Relaxed structures: F-43m CdSe(110) on F-43m GaN(110)

1 cell of CdSe(110) on 2 of GaN(110), with [1-10] along [001]; the film is strained by +4.1% and +4.1% in the plane and −3.5% along its normal. The learned potential PET-MAD placed the film on the substrate, for up to three pairs of terminations. DFT then relaxed up to 6 Å on each side of the interface, with the rest of the substrate held and the rest of the film rigid, and the same atoms of each slab alone.

The strained slab of F-43m CdSe(110) alone (11 Cd and 11 Se atoms), relaxed in r2SCAN+rVV10:
22
Lattice="0 4.4965 0 -6.359 0 0 0 0 34.56" pbc="T T F"
Se -3.124 3.757 6.758
Cd -4.277 1.509 7.431
Cd -1.539 3.752 8.855
Se -0.048 1.504 8.967
Se -3.22 3.743 10.998
Cd -4.728 1.494 11.076
Se -0.078 1.484 13.107
Cd -1.585 3.732 13.108
Cd -4.764 1.483 15.192
Se -3.257 3.732 15.191
Se -0.078 1.484 17.275
Cd -1.585 3.732 17.276
Cd -4.764 1.483 19.359
Se -3.257 3.732 19.359
Se -0.078 1.484 21.443
Cd -1.585 3.732 21.443
Cd -4.729 1.494 23.475
Se -3.221 3.743 23.551
Se -0.045 1.504 25.586
Cd -1.541 3.752 25.699
Cd -4.28 1.508 27.126
Se -3.123 3.756 27.802
